Relaxed structures from a DFT study of these cases:
- the reaction HfI2* + F* + HI(g) → HfI3* + HF(g) at a top Hf atom (originally bonded to 6 F) on amorphous HfF4
- the reaction HfI3* + F* → Hf vacancy + HfFI3(g) at a top Hf atom (originally bonded to 6 F) on amorphous HfF4
- the reaction Hf* + 4 F* → Hf vacancy + HfF4(g) at a top Hf atom (originally bonded to 6 F) on amorphous HfF4
- the reaction Hf* + 4 F* + 3 HI(g) → Hf vacancy + HfFI3(g) + 3 HF(g) at a top Hf atom (originally bonded to 6 F) on amorphous HfF4
- the reaction HfI2* + F* + SiI4(g) → HfI3* + SiFI3(g) at a top Hf atom (originally bonded to 6 F) on amorphous HfF4
- the reaction Hf* + 4 F* + 3 SiI4(g) → Hf vacancy + HfFI3(g) + 3 SiFI3(g) at a top Hf atom (originally bonded to 6 F) on amorphous HfF4
- a top Hf atom (originally bonded to 6 F) carrying 2 I (the surface has 2 F fewer) on amorphous HfF4
- a top Hf atom (originally bonded to 6 F) carrying 3 I (the surface has 3 F fewer) on amorphous HfF4

They can include metastable forms and reference structures, such as a clean host or a free molecule. Learned potentials proposed many of the starting structures, and made any amorphous part.

A slab (F81Hf21I3), relaxed in r2SCAN+rVV10 with the first 41 atoms held:
105
Lattice="11.8 0 0 0 11.8 0 0 0 30" pbc="T T F"
F 5.717 9.584 6
F 1.492 7.548 6.907
F 9.397 2.659 7.144
F 1.214 11.111 7.293
F 5.964 4.958 7.647
F 2.848 3.16 7.697
F 9.274 11.02 7.718
F 5.382 11.571 7.737
F 3.58 6.214 7.822
F 3.494 8.928 7.803
Hf 5.394 9.531 7.841
F 5.854 7.575 8.051
F 11.416 1.073 8.326
F 5.754 2.096 8.572
F 0.294 3.442 8.555
F 7.288 9.639 8.612
F 8.407 6.707 8.658
Hf 2.073 7.484 8.687
Hf 10.201 2.698 8.822
F 10.072 4.825 8.817
F 11.653 7.276 8.796
F 3.118 0.094 8.944
F 1.584 5.478 9.087
Hf 5.205 5.897 9.073
Hf 1.021 11.507 9.11
F 1.482 9.423 9.271
Hf 2.189 3.504 9.42
Hf 8.826 10.73 9.517
Hf 5.036 0.693 9.615
F 9.318 0.978 9.594
F 9.474 8.8 9.646
Hf 9.971 6.732 9.745
F 4.931 10.3 9.732
F 11.016 10.793 9.744
F 8.427 3.249 9.844
F 3.878 7.447 9.807
F 1.375 1.622 9.867
F 7.02 11.754 9.894
F 3.743 4.77 10.005
F 3.712 2.307 10.123
F 6.196 4.356 10.172
F 6.284 6.847 10.53
F 10.877 2.773 10.877
F 1.601 7.33 10.85
F 10.921 5.31 10.967
F 1.736 11.218 11.114
F 6.016 1.914 11.164
F 1.285 3.888 11.308
F 8.66 6.601 11.312
F 11 7.706 11.39
F 4.166 0.234 11.458
Hf 7.339 3.379 11.541
F 7.418 8.89 11.578
F 9.012 11.065 11.567
F 8.423 1.647 12.016
F 11.294 0.432 12.071
F 9.148 4.067 12.203
F 6.879 5.141 12.389
F 2.407 9.208 12.396
Hf 11.317 3.997 12.485
Hf 6.986 7.253 12.498
F 4.946 7.123 12.599
Hf 0.837 7.814 12.639
F 11.716 9.627 12.706
Hf 2.909 11.151 12.77
F 2.392 1.414 12.917
F 0.411 5.834 12.931
F 4.688 10.127 12.869
Hf 9.703 0.47 13.103
F 4.214 4.385 13.235
F 2.52 6.804 13.425
F 10.541 2.383 13.471
F 6.751 2.873 13.494
F 1.121 3.429 13.722
F 4.571 1.312 13.823
F 8.546 6.911 13.834
F 9.592 10.353 13.834
F 1.255 11.188 13.946
F 6.667 8.741 13.974
F 6.614 11.426 14.042
F 10.911 7.798 14.102
F 10.366 4.913 14.155
Hf 3.099 2.841 14.263
F 6.163 6.235 14.418
Hf 4.179 6.212 14.457
F 8.385 1.202 14.594
F 1.241 8.666 14.562
F 10.91 0.204 14.798
F 4.181 8.3 14.772
Hf 11.494 10.011 14.836
F 3.488 10.844 14.783
Hf 5.358 9.987 14.922
Hf 6.37 1.525 15.028
F 2.855 4.677 15.134
F 4.915 2.998 15.4
Hf 9.847 6.436 15.427
F 2.452 1.908 15.742
F 5.418 0.021 16.038
F 4.33 6.29 16.33
F 0.536 10.393 16.466
F 5.937 9.294 16.571
F 7.037 2.027 16.702
I 9.374 8.987 16.675
I 0.33 6.028 16.825
I 8.061 5.145 16.927

A slab (F81Hf21I3), relaxed in r2SCAN+rVV10 with the first 41 atoms held:
105
Lattice="11.8 0 0 0 11.8 0 0 0 30" pbc="T T F"
F 5.717 9.584 6
F 1.492 7.548 6.907
F 9.397 2.659 7.144
F 1.214 11.111 7.293
F 5.964 4.958 7.647
F 2.848 3.16 7.697
F 9.274 11.02 7.718
F 5.382 11.571 7.737
F 3.58 6.214 7.822
F 3.494 8.928 7.803
Hf 5.394 9.531 7.841
F 5.854 7.575 8.051
F 11.416 1.073 8.326
F 5.754 2.096 8.572
F 0.294 3.442 8.555
F 7.288 9.639 8.612
F 8.407 6.707 8.658
Hf 2.073 7.484 8.687
Hf 10.201 2.698 8.822
F 10.072 4.825 8.817
F 11.653 7.276 8.796
F 3.118 0.094 8.944
F 1.584 5.478 9.087
Hf 5.205 5.897 9.073
Hf 1.021 11.507 9.11
F 1.482 9.423 9.271
Hf 2.189 3.504 9.42
Hf 8.826 10.73 9.517
Hf 5.036 0.693 9.615
F 9.318 0.978 9.594
F 9.474 8.8 9.646
Hf 9.971 6.732 9.745
F 4.931 10.3 9.732
F 11.016 10.793 9.744
F 8.427 3.249 9.844
F 3.878 7.447 9.807
F 1.375 1.622 9.867
F 7.02 11.754 9.894
F 3.743 4.77 10.005
F 3.712 2.307 10.123
F 6.196 4.356 10.172
F 6.304 6.861 10.501
F 1.613 7.329 10.842
F 10.86 2.677 10.876
F 10.899 5.272 10.995
F 5.963 1.933 11.162
F 1.619 11.312 11.195
F 1.274 3.752 11.312
F 8.679 6.589 11.309
F 11.032 7.7 11.297
F 4.146 0.269 11.472
Hf 7.306 3.394 11.534
F 7.481 8.895 11.544
F 9.233 11.058 11.632
F 8.269 1.572 11.951
F 9.114 4.055 12.175
F 6.831 5.176 12.351
F 2.291 9.24 12.404
Hf 11.251 3.928 12.5
Hf 7.03 7.245 12.479
F 5.008 7.213 12.593
Hf 0.796 7.707 12.65
F 4.733 10.091 12.715
F 0.658 5.65 12.801
F 11.554 9.519 12.779
Hf 2.933 11.116 12.764
F 2.523 1.356 13.117
F 4.068 4.572 13.123
Hf 9.118 0.394 13.338
F 10.301 2.212 13.332
F 2.581 6.996 13.428
F 7.22 11.228 13.443
F 6.879 3.021 13.496
F 11.082 0.029 13.638
F 0.997 3.261 13.755
F 8.526 6.771 13.828
F 10.93 7.258 13.79
F 4.727 1.906 14.036
F 6.891 8.715 13.969
F 10.446 4.834 14.127
Hf 3.039 3.099 14.24
F 1.469 11.006 14.164
F 6.166 6.247 14.448
Hf 4.201 6.372 14.491
F 9.409 10.486 14.518
F 1.055 8.578 14.628
Hf 5.703 10.206 14.634
F 3.871 11.189 14.623
F 4.419 8.501 14.7
Hf 11.477 10.095 14.811
F 8.229 1.313 14.862
F 2.654 4.947 14.997
F 6.058 0.309 15.429
Hf 6.308 2.348 15.439
F 4.913 3.856 15.361
Hf 9.865 6.522 15.449
F 10.538 8.558 15.729
F 2.717 2.286 15.889
F 4.138 6.541 16.353
F 5.927 9.777 16.436
F 11.704 11.103 16.374
I 8.372 4.019 16.477
I 0.13 5.756 17.014
F 5.822 2.144 17.233
I 8.092 7.579 17.245

A slab (F81Hf21I3), relaxed in r2SCAN+rVV10 with the first 41 atoms held:
105
Lattice="11.8 0 0 0 11.8 0 0 0 30" pbc="T T F"
F 5.717 9.584 6
F 1.492 7.548 6.907
F 9.397 2.659 7.144
F 1.214 11.111 7.293
F 5.964 4.958 7.647
F 2.848 3.16 7.697
F 9.274 11.02 7.718
F 5.382 11.571 7.737
F 3.58 6.214 7.822
F 3.494 8.928 7.803
Hf 5.394 9.531 7.841
F 5.854 7.575 8.051
F 11.416 1.073 8.326
F 5.754 2.096 8.572
F 0.294 3.442 8.555
F 7.288 9.639 8.612
F 8.407 6.707 8.658
Hf 2.073 7.484 8.687
Hf 10.201 2.698 8.822
F 10.072 4.825 8.817
F 11.653 7.276 8.796
F 3.118 0.094 8.944
F 1.584 5.478 9.087
Hf 5.205 5.897 9.073
Hf 1.021 11.507 9.11
F 1.482 9.423 9.271
Hf 2.189 3.504 9.42
Hf 8.826 10.73 9.517
Hf 5.036 0.693 9.615
F 9.318 0.978 9.594
F 9.474 8.8 9.646
Hf 9.971 6.732 9.745
F 4.931 10.3 9.732
F 11.016 10.793 9.744
F 8.427 3.249 9.844
F 3.878 7.447 9.807
F 1.375 1.622 9.867
F 7.02 11.754 9.894
F 3.743 4.77 10.005
F 3.712 2.307 10.123
F 6.196 4.356 10.172
F 6.269 6.855 10.542
F 10.834 2.803 10.872
F 1.639 7.343 10.858
F 10.907 5.344 10.973
F 6.027 1.904 11.121
F 1.829 11.258 11.139
F 1.264 3.804 11.304
F 8.653 6.643 11.31
F 11.054 7.74 11.315
F 4.255 0.227 11.51
Hf 7.329 3.367 11.558
F 7.374 8.923 11.596
F 9.082 11.01 11.581
F 11.41 0.472 11.989
F 8.477 1.64 11.965
F 9.122 4.112 12.206
F 6.847 5.144 12.389
Hf 11.262 4.048 12.481
Hf 6.969 7.266 12.502
F 2.379 9.216 12.456
F 4.931 7.18 12.629
Hf 0.834 7.787 12.648
F 0.644 5.715 12.804
F 11.659 9.594 12.796
Hf 3.013 11.111 12.793
F 4.718 10.018 12.907
Hf 9.808 0.488 13.018
F 2.906 1.407 13.307
F 10.498 2.412 13.432
F 6.72 2.779 13.439
F 4.128 4.492 13.445
F 2.529 6.931 13.548
F 1.027 3.332 13.736
F 8.533 6.925 13.8
F 10.989 7.362 13.829
F 1.345 11.198 13.945
F 5.596 0.321 14.01
F 6.736 8.817 14.027
F 9.641 10.45 13.993
F 10.414 4.974 14.14
F 6.198 6.29 14.404
F 8.453 1.046 14.469
Hf 2.884 3.078 14.512
Hf 4.214 6.339 14.538
F 1.127 8.666 14.65
F 11.051 0.358 14.699
F 3.586 10.953 14.808
F 4.318 8.347 14.889
Hf 11.557 10.157 14.901
Hf 5.483 10.121 14.953
F 4.774 2.575 15.066
Hf 6.655 1.612 15.269
F 2.673 4.926 15.259
Hf 9.85 6.641 15.408
F 7.054 11.233 15.609
F 10.424 8.652 15.718
F 2.269 2.266 16.067
I 8.097 3.775 16.346
F 4.494 6.177 16.391
F 0.358 10.585 16.618
F 5.116 9.911 16.774
F 5.941 1.286 16.973
I 11.737 5.767 17.12
I 7.885 7.499 17.121

A slab (F81Hf21I3), relaxed in r2SCAN+rVV10 with the first 41 atoms held:
105
Lattice="11.8 0 0 0 11.8 0 0 0 30" pbc="T T F"
F 5.717 9.584 6
F 1.492 7.548 6.907
F 9.397 2.659 7.144
F 1.214 11.111 7.293
F 5.964 4.958 7.647
F 2.848 3.16 7.697
F 9.274 11.02 7.718
F 5.382 11.571 7.737
F 3.58 6.214 7.822
F 3.494 8.928 7.803
Hf 5.394 9.531 7.841
F 5.854 7.575 8.051
F 11.416 1.073 8.326
F 5.754 2.096 8.572
F 0.294 3.442 8.555
F 7.288 9.639 8.612
F 8.407 6.707 8.658
Hf 2.073 7.484 8.687
Hf 10.201 2.698 8.822
F 10.072 4.825 8.817
F 11.653 7.276 8.796
F 3.118 0.094 8.944
F 1.584 5.478 9.087
Hf 5.205 5.897 9.073
Hf 1.021 11.507 9.11
F 1.482 9.423 9.271
Hf 2.189 3.504 9.42
Hf 8.826 10.73 9.517
Hf 5.036 0.693 9.615
F 9.318 0.978 9.594
F 9.474 8.8 9.646
Hf 9.971 6.732 9.745
F 4.931 10.3 9.732
F 11.016 10.793 9.744
F 8.427 3.249 9.844
F 3.878 7.447 9.807
F 1.375 1.622 9.867
F 7.02 11.754 9.894
F 3.743 4.77 10.005
F 3.712 2.307 10.123
F 6.196 4.356 10.172
F 6.276 6.834 10.555
F 10.914 2.771 10.842
F 10.974 5.314 10.948
F 1.583 7.296 10.871
F 1.733 11.22 11.101
F 6.029 1.935 11.166
F 1.314 3.917 11.316
F 8.681 6.631 11.348
F 10.991 7.706 11.389
F 4.163 0.238 11.465
Hf 7.355 3.397 11.541
F 7.382 8.897 11.596
F 8.931 11.039 11.561
F 11.251 0.295 11.987
F 8.437 1.665 12.001
F 9.21 4.083 12.193
F 6.933 5.168 12.4
F 2.388 9.19 12.384
Hf 11.35 3.976 12.466
Hf 6.995 7.272 12.543
F 4.951 7.157 12.641
Hf 0.808 7.797 12.656
F 11.716 9.616 12.691
Hf 2.883 11.139 12.759
F 4.657 10.127 12.877
F 2.42 1.396 12.974
Hf 9.689 0.425 13.06
F 0.225 5.837 13.066
F 10.676 2.253 13.31
F 4.221 4.439 13.265
F 2.472 6.761 13.428
F 6.794 2.93 13.491
F 1.179 3.449 13.695
F 4.64 1.44 13.799
F 9.559 10.33 13.808
F 1.244 11.17 13.948
F 8.521 7.134 13.961
F 6.625 8.786 14.008
F 6.592 11.473 14.035
F 10.909 7.844 14.133
Hf 3.133 2.877 14.287
F 6.156 6.22 14.451
Hf 4.165 6.259 14.489
F 8.405 1.205 14.559
F 1.256 8.684 14.552
F 10.882 0.187 14.76
F 4.159 8.358 14.796
Hf 11.468 9.998 14.832
F 3.504 10.967 14.777
Hf 5.343 10.064 14.927
Hf 6.408 1.61 15.036
I 9.985 4.356 15.226
F 2.847 4.72 15.167
F 4.94 3.069 15.432
F 2.493 1.947 15.771
Hf 9.676 7.089 15.779
F 9.888 9.144 15.938
F 5.453 0.135 16.052
F 4.309 6.358 16.361
F 0.415 10.412 16.497
F 7.146 2.253 16.63
F 5.928 9.433 16.596
I 0.119 6.938 17.322
I 7.711 6.819 17.538
